Relaxed structures from a DFT study of interstitial H in amorphous InGaZnO4

They can include metastable forms and reference structures, such as a clean host or a free molecule. Learned potentials proposed many of the starting structures, and made any amorphous part.

A periodic cell (Ga24HIn24O96Zn24, charge +1), relaxed in r2SCAN:
169
Lattice="12.9342 0 0 0 12.9342 0 0 0 12.9342" pbc="T T T"
O 1.143 1.328 0.006
In 7.497 9.002 0.029
O 8.664 10.793 0.024
O 0.537 11.252 0.078
In 10.416 12.019 0.057
O 12.06 3.208 0.23
O 1.958 4.379 0.28
O 11.477 8.669 0.271
In 10.228 4.113 0.613
O 8.162 5.288 0.748
Zn 3.82 3.765 0.906
O 8.831 2.594 0.956
O 10.818 6.108 0.994
O 0.954 7.008 0.971
Zn 7.085 3.658 1.107
O 2.783 9.619 1.098
O 11.015 0.342 1.5
Zn 2.205 1.298 1.609
O 4.663 7.529 1.613
In 4.785 9.941 1.634
Ga 1.593 10.961 1.596
Zn 12.166 1.957 1.696
O 8.946 8.14 1.818
O 2.81 12.365 1.8
Ga 10.616 8.931 1.889
Zn 8.156 11.067 1.948
In 2.554 7.7 2.011
O 6.799 9.626 2.039
Ga 8.81 6.331 2.129
Zn 12.428 6.402 2.086
O 7.857 12.902 2.128
O 5.62 3.951 2.357
O 10.16 10.648 2.412
O 3.046 2.81 2.561
In 9.363 1.352 2.708
O 10.758 2.98 2.737
O 0.488 0.971 2.807
O 0.339 10.875 2.936
In 5.239 5.919 2.989
Zn 11.965 12.314 2.98
O 5.192 0.558 3.069
O 11.734 8.037 3.108
O 3.063 5.95 3.223
O 0.001 4.982 3.275
O 7.223 6.53 3.258
Zn 4.901 2.459 3.352
Ga 3.733 12.435 3.394
Zn 7.446 8.536 3.505
In 1.876 4.201 3.591
O 9.695 5.757 3.685
O 2.249 8.799 3.717
O 4.275 10.687 3.686
Ga 6.872 0.038 3.755
O 10.445 0.018 4.179
O 7.789 1.579 4.216
In 11.286 4.212 4.316
In 0.303 9.239 4.304
O 7.533 11.283 4.387
In 9.71 10.929 4.534
Ga 0.99 1.086 4.55
O 2.754 0.361 4.737
O 9.024 8.833 4.735
Zn 7.926 5.54 4.884
In 10.62 7.459 4.852
O 0.979 2.857 4.978
Zn 2.34 6.726 5.05
O 6.247 8.842 5.131
Ga 3.32 9.654 5.068
O 5.432 5.899 5.163
O 5.08 2.741 5.334
O 0.526 7.33 5.313
O 11.511 9.84 5.259
O 12.857 0.122 5.688
O 2.775 4.774 5.702
Ga 6.227 10.811 5.704
O 5.935 12.807 5.7
O 11.006 2.849 5.934
O 11.066 5.646 5.908
O 3.533 7.976 5.867
O 8.038 3.958 5.978
Ga 4.591 4.457 5.958
O 1.666 10.111 6.025
In 7.128 2.038 6.114
Ga 5.272 7.566 6.074
In 10.818 0.702 6.212
In 4.168 0.874 6.276
Zn 7.944 8.531 6.349
O 4.476 10.51 6.383
O 8.021 6.609 6.534
O 10.036 11.559 6.566
Zn 1.064 11.912 6.622
In 1.475 3.432 6.906
Ga 9.593 3.56 6.901
In 12.641 6.499 7.001
O 10.872 8.015 7.084
Ga 11.139 9.932 7.094
O 8.963 1.734 7.2
O 7.297 10.196 7.228
O 2.824 12.494 7.503
O 3.274 2.413 7.559
O 5.38 4.537 7.649
Ga 1.256 9.362 7.732
Zn 9.636 6.655 7.761
O 5.814 1.554 7.903
O 5.635 7.585 7.879
O 12.768 10.671 7.891
Zn 8.7 11.371 7.937
O 0.669 1.833 8.02
O 0.576 4.907 7.97
Ga 3.78 10.978 8.03
In 6.92 5.96 8.347
O 0.656 7.784 8.313
O 9.702 4.763 8.353
O 11.008 0.521 8.546
Ga 4.802 3.01 8.474
Zn 2.197 0.967 8.74
O 2.664 9.766 8.824
O 10.213 10.255 8.802
O 8.247 7.722 8.879
In 6.438 9.204 8.964
Zn 6.096 0.087 9.101
Zn 9.164 1.205 9.108
O 5.208 11.244 9.173
O 7.988 12.581 9.21
Ga 12.337 1.631 9.311
In 11.678 11.64 9.528
Zn 0.398 4.466 9.819
O 11.755 3.249 9.921
Ga 10.064 4.056 10.068
Zn 0.032 7.516 10.098
O 0.119 0.116 10.239
O 4.526 3.225 10.23
In 9.484 8.802 10.181
O 8.913 2.668 10.276
O 7.032 5.253 10.266
O 3.021 0.697 10.411
O 11.127 7.579 10.545
O 4.88 9.064 10.527
O 7.664 9.897 10.53
O 1.495 3.11 10.76
In 2.756 9.076 10.948
O 0.718 9.1 11.013
Ga 3.154 2.386 11.119
O 0.499 5.917 11.073
H 5.402 8.503 11.179
Ga 4.885 11.116 11.195
O 5.929 12.749 11.192
Zn 5.889 4.137 11.295
In 7.87 11.836 11.258
O 11.211 10.847 11.419
O 3.076 11.087 11.463
O 9.999 5.124 11.568
O 9.339 0.279 11.677
In 1.607 12.623 11.684
Zn 7.891 6.099 11.769
Zn 8.512 1.994 12.044
O 3.092 7.217 12.031
O 8.958 7.752 11.998
O 6.276 7.524 12.116
Ga 10.662 6.95 12.241
Ga 12.539 9.81 12.249
Zn 5.454 1.243 12.351
O 6.677 2.677 12.357
Ga 0.781 3.104 12.475
Ga 1.635 6.053 12.473
O 5.691 10.461 12.739
O 3.815 2.049 12.822
O 4.909 4.994 12.796
Ga 4.766 6.788 12.778

A periodic cell (Ga24HIn24O96Zn24, charge +1), relaxed in HSE06:
169
Lattice="12.9342 0 0 0 12.9342 0 0 0 12.9342" pbc="T T T"
In 7.5 9.011 0.037
O 8.666 10.801 0.014
In 10.4 12.049 0.024
O 0.577 11.246 0.079
O 12.059 3.206 0.243
O 1.949 4.389 0.264
O 11.474 8.697 0.28
In 10.231 4.129 0.578
O 8.173 5.296 0.75
O 8.853 2.611 0.946
Zn 3.802 3.768 0.889
O 10.838 6.104 0.973
O 0.978 6.999 0.983
Zn 7.091 3.667 1.098
O 2.804 9.621 1.131
O 10.997 0.32 1.498
Zn 2.178 1.293 1.624
O 4.654 7.514 1.623
In 4.797 9.931 1.638
Ga 1.605 10.959 1.607
Zn 12.132 1.956 1.711
O 8.95 8.127 1.814
O 2.801 12.371 1.825
Ga 10.614 8.926 1.899
Zn 8.174 11.071 1.946
In 2.559 7.703 2.026
O 6.806 9.626 2.036
Ga 8.788 6.329 2.143
Zn 12.438 6.389 2.084
O 7.861 12.902 2.147
O 5.621 3.957 2.356
O 10.14 10.624 2.45
O 3.033 2.821 2.559
In 9.355 1.349 2.713
O 0.471 0.975 2.818
O 10.741 2.959 2.766
O 0.335 10.859 2.93
In 5.231 5.91 2.993
Zn 11.957 12.303 2.977
O 5.198 0.556 3.086
O 11.73 8.026 3.115
O 3.06 5.945 3.228
Zn 4.891 2.462 3.346
O 12.931 4.96 3.282
O 7.207 6.528 3.263
Ga 3.742 12.431 3.401
Zn 7.445 8.536 3.513
In 1.874 4.202 3.601
O 9.683 5.758 3.687
O 2.238 8.797 3.722
O 4.268 10.68 3.677
Ga 6.875 0.032 3.769
O 10.441 0.003 4.188
O 7.793 1.564 4.23
In 11.271 4.214 4.312
In 0.298 9.23 4.302
O 7.533 11.282 4.408
Ga 0.994 1.087 4.553
In 9.708 10.918 4.552
O 2.76 0.362 4.735
In 10.619 7.463 4.849
O 9.024 8.822 4.75
Zn 7.926 5.535 4.894
O 1.015 2.85 4.988
Zn 2.348 6.724 5.058
O 6.254 8.84 5.145
Ga 3.316 9.652 5.065
O 5.416 5.902 5.161
O 5.086 2.745 5.334
O 0.536 7.334 5.32
O 11.515 9.826 5.264
O 12.863 0.137 5.698
O 2.78 4.77 5.704
Ga 6.229 10.806 5.717
O 5.923 12.801 5.709
O 11.002 2.845 5.923
O 11.078 5.661 5.886
O 3.541 7.98 5.857
O 8.049 3.939 5.973
Ga 4.592 4.456 5.958
O 1.666 10.105 6.028
In 7.133 2.039 6.112
Ga 5.273 7.567 6.074
In 10.821 0.699 6.2
In 4.17 0.877 6.263
Zn 7.942 8.519 6.362
O 4.475 10.504 6.379
O 7.984 6.59 6.554
O 10.048 11.544 6.572
Zn 1.061 11.902 6.615
In 1.489 3.432 6.907
Ga 9.595 3.539 6.901
In 12.644 6.497 6.988
O 10.851 8.008 7.079
Ga 11.142 9.918 7.098
O 8.97 1.719 7.188
O 7.293 10.193 7.239
O 3.287 2.406 7.542
O 2.831 12.49 7.493
O 5.374 4.542 7.649
Zn 9.62 6.627 7.741
Ga 1.252 9.356 7.729
O 5.829 1.559 7.896
O 0.589 4.912 7.948
O 5.624 7.605 7.882
O 12.767 10.666 7.891
Zn 8.711 11.353 7.945
O 0.687 1.855 8.033
Ga 3.774 10.972 8.021
O 9.738 4.744 8.34
O 0.615 7.795 8.305
In 6.88 5.983 8.365
O 11.022 0.522 8.545
Ga 4.809 3.005 8.461
Zn 2.208 0.959 8.728
O 2.661 9.758 8.816
O 10.229 10.249 8.817
O 8.236 7.722 8.866
In 6.426 9.217 8.965
Zn 6.103 0.072 9.085
Zn 9.171 1.199 9.101
O 5.197 11.239 9.168
O 7.992 12.576 9.206
Ga 12.349 1.632 9.309
In 11.689 11.644 9.517
Zn 0.422 4.469 9.803
O 11.772 3.248 9.924
Ga 10.085 4.054 10.06
Zn 0.024 7.532 10.107
O 0.128 0.111 10.227
O 4.518 3.212 10.212
In 9.469 8.783 10.16
O 8.938 2.669 10.265
O 7.008 5.273 10.268
O 3.005 0.698 10.413
O 4.883 9.07 10.531
O 7.671 9.903 10.506
O 11.12 7.606 10.567
O 1.496 3.115 10.769
In 2.756 9.084 10.938
O 0.727 9.098 11.033
Ga 3.146 2.384 11.113
O 0.529 5.928 11.051
H 5.4 8.516 11.187
Ga 4.882 11.113 11.201
In 7.861 11.828 11.246
O 5.93 12.736 11.192
Zn 5.859 4.142 11.287
O 11.253 10.902 11.428
O 3.075 11.086 11.453
O 9.997 5.13 11.553
O 9.302 0.28 11.671
In 1.603 12.625 11.68
Zn 7.883 6.113 11.77
Zn 8.509 2.014 12.032
O 3.096 7.235 12.025
O 8.948 7.768 11.992
O 6.27 7.548 12.134
Zn 5.463 1.249 12.34
O 6.677 2.689 12.35
Ga 10.649 6.976 12.251
Ga 12.546 9.828 12.256
Ga 0.777 3.106 12.478
Ga 1.641 6.066 12.464
O 5.686 10.459 12.745
O 3.827 2.061 12.802
O 4.899 5.01 12.792
Ga 4.762 6.801 12.78
O 1.158 1.332 12.93

A periodic cell (Ga24HIn24O96Zn24, charge +1), relaxed in r2SCAN:
169
Lattice="12.9342 0 0 0 12.9342 0 0 0 12.9342" pbc="T T T"
O 1.146 1.337 0.001
In 7.529 9.011 0.047
O 8.698 10.795 0.028
In 10.437 12.039 0.032
O 0.529 11.265 0.084
O 12.065 3.211 0.229
O 1.959 4.397 0.277
O 11.467 8.693 0.274
In 10.241 4.11 0.634
O 8.165 5.288 0.744
Zn 3.823 3.779 0.902
O 8.828 2.598 0.95
O 10.825 6.112 0.988
O 0.939 7.025 0.976
Zn 7.08 3.654 1.106
O 2.792 9.633 1.109
O 11.008 0.345 1.501
Zn 2.196 1.309 1.612
O 4.662 7.53 1.601
In 4.797 9.968 1.627
Ga 1.593 10.972 1.593
Zn 12.166 1.956 1.693
O 8.955 8.142 1.798
O 2.803 12.38 1.798
Ga 10.617 8.948 1.903
Zn 8.161 11.074 1.945
In 2.55 7.716 2.005
O 6.812 9.613 2.047
Ga 8.803 6.338 2.128
Zn 12.426 6.41 2.1
O 7.848 12.903 2.129
O 5.615 3.956 2.353
O 10.153 10.653 2.438
O 3.042 2.822 2.557
In 9.356 1.353 2.706
O 10.752 2.991 2.727
O 0.48 0.974 2.806
O 0.334 10.879 2.933
In 5.231 5.925 2.983
Zn 11.953 12.313 2.986
O 5.187 0.566 3.071
O 11.729 8.043 3.112
O 3.056 5.962 3.215
O 12.931 4.986 3.279
O 7.218 6.535 3.251
Zn 4.894 2.466 3.351
Ga 3.725 12.444 3.391
Zn 7.429 8.538 3.531
In 1.874 4.21 3.593
O 9.692 5.765 3.679
O 2.24 8.79 3.722
O 4.266 10.695 3.671
Ga 6.864 0.044 3.756
O 10.431 0.021 4.179
O 7.783 1.586 4.21
In 11.279 4.218 4.316
In 0.295 9.251 4.306
O 7.517 11.288 4.396
Ga 0.982 1.094 4.549
In 9.69 10.93 4.547
O 2.749 0.378 4.729
O 9.003 8.831 4.754
Zn 7.92 5.542 4.88
In 10.613 7.473 4.86
O 0.974 2.865 4.976
Zn 2.328 6.745 5.041
O 6.231 8.849 5.142
Ga 3.313 9.664 5.059
O 5.417 5.915 5.156
O 5.074 2.757 5.33
O 0.512 7.342 5.319
O 11.491 9.83 5.26
O 12.843 0.127 5.678
O 2.766 4.788 5.697
Ga 6.22 10.82 5.719
O 5.936 12.83 5.707
O 11.002 2.85 5.926
O 11.055 5.652 5.907
O 3.515 7.991 5.878
O 8.038 3.955 5.966
Ga 4.584 4.471 5.955
O 1.648 10.125 6.004
In 7.123 2.037 6.112
Ga 5.253 7.576 6.08
In 10.807 0.703 6.212
In 4.161 0.892 6.271
Zn 7.924 8.53 6.383
O 4.456 10.536 6.361
O 8.001 6.604 6.531
O 10.02 11.559 6.572
Zn 1.053 11.925 6.62
In 1.471 3.445 6.903
Ga 9.588 3.556 6.894
In 12.63 6.506 7.005
O 10.862 8.012 7.094
Ga 11.122 9.931 7.097
O 8.962 1.731 7.197
O 7.274 10.195 7.246
O 2.806 12.52 7.483
O 3.274 2.435 7.555
O 5.374 4.562 7.646
Zn 9.623 6.638 7.746
Ga 1.241 9.368 7.709
O 5.82 1.583 7.904
O 5.614 7.603 7.885
O 12.753 10.677 7.878
Zn 8.683 11.362 7.949
O 0.667 1.841 8.008
O 0.568 4.915 7.972
Ga 3.767 11.009 8.013
O 9.713 4.752 8.349
O 0.645 7.796 8.315
In 6.898 5.988 8.356
O 11.008 0.523 8.543
Ga 4.803 3.031 8.471
Zn 2.199 0.986 8.733
O 2.637 9.805 8.793
O 10.204 10.253 8.805
O 8.239 7.715 8.862
In 6.353 9.243 8.996
Zn 6.094 0.108 9.101
Zn 9.16 1.198 9.108
O 5.204 11.292 9.119
O 7.985 12.581 9.22
Ga 12.344 1.625 9.305
In 11.678 11.641 9.519
Zn 0.396 4.475 9.819
O 11.766 3.238 9.928
Ga 10.082 4.033 10.055
Zn 0.023 7.532 10.101
O 0.125 0.115 10.233
O 4.518 3.261 10.223
In 9.454 8.791 10.166
O 8.903 2.671 10.267
O 7.006 5.288 10.284
O 3.023 0.721 10.4
O 7.66 9.892 10.54
O 11.119 7.616 10.574
O 4.869 9.163 10.56
O 1.498 3.13 10.76
In 2.784 9.095 10.897
O 0.741 9.091 11.027
Ga 3.156 2.405 11.111
O 0.451 5.921 11.084
Ga 4.89 11.069 11.2
O 5.918 12.741 11.177
Zn 5.883 4.142 11.303
In 7.853 11.835 11.274
H 5.622 8.348 11.39
O 11.229 10.857 11.412
O 3.073 11.108 11.487
O 9.997 5.11 11.557
O 9.33 0.284 11.67
Zn 8.079 5.948 11.714
In 1.62 12.632 11.681
Zn 8.504 1.998 12.038
O 3.055 7.213 12.014
O 8.917 7.714 11.997
O 6.135 7.681 12.057
Ga 12.555 9.82 12.243
Zn 5.444 1.229 12.336
Ga 10.68 7.018 12.278
O 6.667 2.675 12.353
Ga 0.787 3.114 12.474
Ga 1.6 6.067 12.473
O 3.822 2.073 12.813
O 4.939 5.02 12.812
Ga 4.702 6.796 12.771
O 5.744 10.536 12.783

A periodic cell (Ga24HIn24O96Zn24, charge +1), relaxed in HSE06:
169
Lattice="12.9342 0 0 0 12.9342 0 0 0 12.9342" pbc="T T T"
O 8.694 10.788 0.016
In 10.41 12.062 0.008
In 7.544 9.004 0.073
O 0.565 11.266 0.088
O 12.066 3.208 0.24
O 1.949 4.41 0.262
O 11.466 8.736 0.294
In 10.246 4.125 0.59
O 8.187 5.288 0.75
O 8.852 2.609 0.935
Zn 3.804 3.782 0.885
O 10.857 6.109 0.957
O 0.961 7.017 0.987
Zn 7.091 3.659 1.099
O 2.81 9.634 1.141
O 10.992 0.321 1.498
Zn 2.171 1.306 1.628
O 4.649 7.515 1.613
In 4.808 9.958 1.635
Ga 1.604 10.97 1.604
Zn 12.132 1.954 1.705
O 8.967 8.123 1.786
O 2.792 12.387 1.825
Ga 10.616 8.948 1.93
Zn 8.166 11.075 1.942
In 2.552 7.719 2.021
Ga 8.779 6.333 2.146
Zn 12.438 6.395 2.1
O 6.818 9.602 2.05
O 7.853 12.902 2.143
O 5.621 3.963 2.354
O 10.125 10.632 2.475
O 3.029 2.835 2.553
In 9.349 1.351 2.706
O 10.734 2.974 2.748
O 0.463 0.98 2.818
O 0.328 10.86 2.927
In 5.221 5.915 2.986
Zn 11.948 12.304 2.985
O 5.192 0.565 3.088
O 11.725 8.029 3.122
O 3.051 5.956 3.221
Zn 4.886 2.471 3.345
O 12.926 4.964 3.288
O 7.201 6.534 3.254
Ga 3.735 12.441 3.398
In 1.874 4.212 3.604
Zn 7.42 8.536 3.552
O 9.681 5.766 3.682
O 2.232 8.79 3.728
O 4.26 10.688 3.663
Ga 6.868 0.039 3.764
O 10.425 0.005 4.186
O 7.787 1.572 4.217
In 11.262 4.218 4.309
In 0.292 9.243 4.309
O 7.514 11.29 4.414
Ga 0.987 1.097 4.552
In 9.683 10.922 4.566
O 2.756 0.382 4.727
O 9.001 8.82 4.771
Zn 7.915 5.532 4.889
In 10.609 7.475 4.86
O 1.014 2.859 4.987
Zn 2.341 6.742 5.052
Ga 3.31 9.662 5.057
O 5.401 5.922 5.154
O 6.235 8.85 5.16
O 5.078 2.763 5.329
O 0.526 7.345 5.326
O 11.494 9.818 5.261
O 12.847 0.139 5.683
O 2.774 4.787 5.702
Ga 6.22 10.819 5.733
O 5.925 12.829 5.72
O 10.998 2.841 5.906
O 11.067 5.664 5.885
O 3.524 7.996 5.875
O 8.048 3.929 5.955
Ga 4.587 4.473 5.957
O 1.648 10.119 6.007
In 7.126 2.03 6.107
Ga 5.255 7.578 6.085
In 10.809 0.695 6.195
In 4.162 0.901 6.257
Zn 7.923 8.515 6.406
O 4.453 10.535 6.353
O 7.963 6.58 6.543
O 10.029 11.541 6.577
Zn 1.046 11.916 6.612
In 1.488 3.447 6.905
Ga 9.589 3.525 6.886
In 12.636 6.503 6.989
O 10.848 8.001 7.082
Ga 11.126 9.915 7.098
O 8.97 1.706 7.174
O 7.268 10.192 7.256
O 3.291 2.432 7.541
O 2.807 12.522 7.467
O 5.37 4.574 7.647
Zn 9.615 6.596 7.715
Ga 1.236 9.363 7.706
O 5.84 1.595 7.899
O 0.579 4.92 7.949
O 5.615 7.633 7.893
O 12.751 10.671 7.875
O 0.686 1.861 8.018
Ga 3.754 11.012 7.997
Zn 8.695 11.336 7.96
O 9.748 4.718 8.329
O 0.605 7.807 8.307
In 6.869 6.016 8.378
O 11.023 0.516 8.538
Ga 4.814 3.033 8.459
Zn 2.213 0.98 8.722
O 8.261 7.684 8.839
O 2.632 9.803 8.784
O 10.223 10.24 8.818
In 6.311 9.285 8.996
Zn 6.102 0.097 9.082
Zn 9.163 1.179 9.089
O 5.188 11.298 9.098
O 7.987 12.568 9.216
Ga 12.356 1.618 9.296
In 11.687 11.639 9.508
Zn 0.415 4.475 9.803
O 11.784 3.227 9.926
Ga 10.099 4.01 10.038
Zn 0.015 7.548 10.11
In 9.435 8.763 10.138
O 0.135 0.106 10.216
O 8.922 2.653 10.247
O 4.513 3.254 10.207
O 6.982 5.312 10.291
O 3.009 0.726 10.403
O 7.664 9.891 10.498
O 11.118 7.658 10.616
O 4.859 9.195 10.569
O 1.5 3.136 10.768
In 2.78 9.114 10.892
O 0.747 9.095 11.047
Ga 3.151 2.408 11.103
O 0.487 5.933 11.055
Ga 4.877 11.076 11.228
O 5.915 12.725 11.176
Zn 5.853 4.155 11.301
In 7.837 11.814 11.261
H 5.627 8.375 11.427
O 11.267 10.914 11.423
O 9.987 5.085 11.532
O 3.063 11.118 11.487
O 9.279 0.273 11.675
Zn 8.118 5.928 11.696
In 1.612 12.643 11.678
Zn 8.499 2.011 12.023
O 3.056 7.233 12.007
O 8.905 7.721 11.991
O 6.118 7.723 12.087
Ga 12.563 9.848 12.248
Zn 5.455 1.239 12.322
O 6.668 2.691 12.346
Ga 10.678 7.094 12.319
Ga 0.785 3.118 12.476
Ga 1.606 6.082 12.461
O 3.834 2.087 12.791
O 4.927 5.04 12.813
Ga 4.692 6.811 12.775
O 5.74 10.546 12.804
O 1.161 1.346 12.929

A periodic cell (Ga24HIn24O96Zn24, charge +1), relaxed in r2SCAN:
169
Lattice="12.9342 0 0 0 12.9342 0 0 0 12.9342" pbc="T T T"
O 8.627 10.815 0.044
In 10.407 12.001 0.034
O 0.478 11.281 0.078
O 11.979 3.162 0.159
O 1.892 4.373 0.261
O 11.483 8.678 0.267
In 10.18 4.086 0.624
O 8.214 5.201 0.786
Zn 3.771 3.775 0.858
O 0.926 7.005 0.935
O 8.769 2.498 0.998
O 10.822 6.092 0.971
Zn 7.054 3.63 1.109
O 2.748 9.628 1.09
H 7.302 0.225 1.399
O 10.951 0.318 1.515
Zn 2.169 1.306 1.571
Zn 12.151 1.913 1.618
O 4.622 7.534 1.552
In 4.763 9.901 1.623
Ga 1.563 10.97 1.569
O 2.772 12.383 1.771
O 8.972 8.126 1.884
Ga 10.627 8.909 1.885
In 2.53 7.694 1.96
O 6.77 9.531 2.026
Zn 8.176 10.863 1.986
Ga 8.819 6.322 2.124
Zn 12.42 6.392 2.064
O 7.82 12.799 2.126
O 5.585 3.945 2.329
O 10.135 10.623 2.442
O 3.026 2.8 2.522
O 10.767 3.003 2.697
O 0.447 0.959 2.781
In 9.403 1.383 2.772
In 5.216 5.932 2.927
O 0.322 10.868 2.928
O 5.209 0.53 3.021
Zn 11.947 12.302 2.985
O 11.74 8.024 3.111
O 3.047 5.943 3.185
O 7.21 6.493 3.229
Zn 4.864 2.446 3.309
O 0.002 4.985 3.261
Ga 3.712 12.426 3.346
Zn 7.445 8.482 3.515
In 1.872 4.196 3.569
O 4.242 10.679 3.646
O 9.703 5.751 3.684
O 2.235 8.749 3.702
Ga 6.778 12.92 3.903
O 10.398 0.002 4.176
O 7.782 1.498 4.197
In 11.293 4.221 4.299
In 0.29 9.223 4.286
O 7.515 11.239 4.353
Ga 0.976 1.082 4.516
In 9.703 10.884 4.562
O 2.758 0.389 4.681
In 10.603 7.444 4.848
O 8.99 8.807 4.795
O 0.966 2.849 4.949
Zn 7.895 5.547 4.861
Zn 2.32 6.729 5.004
Ga 3.296 9.634 5.037
O 5.411 5.894 5.123
O 6.231 8.806 5.133
O 5.089 2.722 5.289
O 0.503 7.316 5.304
O 11.498 9.823 5.259
O 12.833 0.104 5.636
O 2.769 4.756 5.666
Ga 6.211 10.72 5.718
O 5.913 12.759 5.681
O 11.01 2.824 5.89
O 8.09 3.934 5.877
Ga 4.585 4.445 5.917
O 11.047 5.62 5.918
O 3.507 7.962 5.862
O 1.63 10.102 5.977
In 7.132 2.083 6.099
Ga 5.242 7.538 6.077
In 10.807 0.685 6.217
In 4.152 0.872 6.248
O 4.435 10.502 6.333
Zn 7.919 8.489 6.433
O 7.987 6.562 6.541
O 10.003 11.544 6.569
Zn 1.034 11.9 6.588
In 1.464 3.427 6.877
Ga 9.618 3.571 6.862
In 12.626 6.494 6.995
O 10.853 7.994 7.082
Ga 11.117 9.909 7.095
O 8.958 1.748 7.177
O 7.237 10.149 7.267
O 2.795 12.504 7.437
O 3.267 2.413 7.528
O 5.397 4.509 7.598
Ga 1.228 9.36 7.69
O 5.814 1.554 7.847
Zn 9.616 6.633 7.758
O 0.575 4.902 7.944
O 5.598 7.556 7.885
O 12.739 10.673 7.863
Zn 8.656 11.31 7.94
O 0.644 1.825 7.981
Ga 3.757 10.99 7.986
O 9.679 4.743 8.334
O 0.636 7.789 8.297
Ga 4.8 3.002 8.444
In 6.898 5.956 8.366
O 10.996 0.517 8.517
Zn 2.175 0.956 8.693
O 2.609 9.816 8.772
O 10.194 10.236 8.798
O 8.224 7.718 8.859
Zn 6.094 0.072 9.042
Zn 9.152 1.202 9.077
In 6.289 9.172 9.074
O 5.194 11.293 9.071
O 7.991 12.574 9.191
Ga 12.323 1.634 9.288
In 11.662 11.634 9.508
Zn 0.347 4.484 9.787
O 11.719 3.25 9.879
Ga 10.025 4.048 10.056
Zn 0.03 7.535 10.092
O 0.085 0.123 10.228
O 4.526 3.211 10.201
In 9.465 8.774 10.169
O 8.892 2.646 10.265
O 7.057 5.201 10.255
O 2.981 0.727 10.369
O 11.121 7.558 10.527
O 4.815 9.209 10.581
O 7.646 9.88 10.559
O 1.438 3.122 10.725
In 2.77 9.101 10.89
O 0.723 9.116 10.998
Ga 3.1 2.422 11.06
O 0.463 5.915 11.054
O 5.899 12.723 11.138
Ga 4.851 11.051 11.194
In 7.846 11.839 11.233
Zn 5.86 4.16 11.299
O 11.19 10.837 11.397
O 3.033 11.132 11.495
O 9.95 5.111 11.559
O 9.303 0.278 11.697
In 1.587 12.64 11.668
Zn 7.918 6.076 11.783
Zn 8.479 2.001 12.028
O 3.055 7.215 11.989
O 8.977 7.775 12.009
Zn 5.36 1.261 12.184
Ga 10.662 6.95 12.232
O 6.402 7.343 12.227
Ga 12.538 9.816 12.232
O 6.636 2.654 12.352
Ga 0.721 3.114 12.438
Ga 1.617 6.054 12.44
O 4.829 5.008 12.746
Ga 4.753 6.829 12.668
O 3.757 2.064 12.763
In 7.386 9.041 12.813
O 5.703 10.562 12.802
O 1.074 1.339 12.926
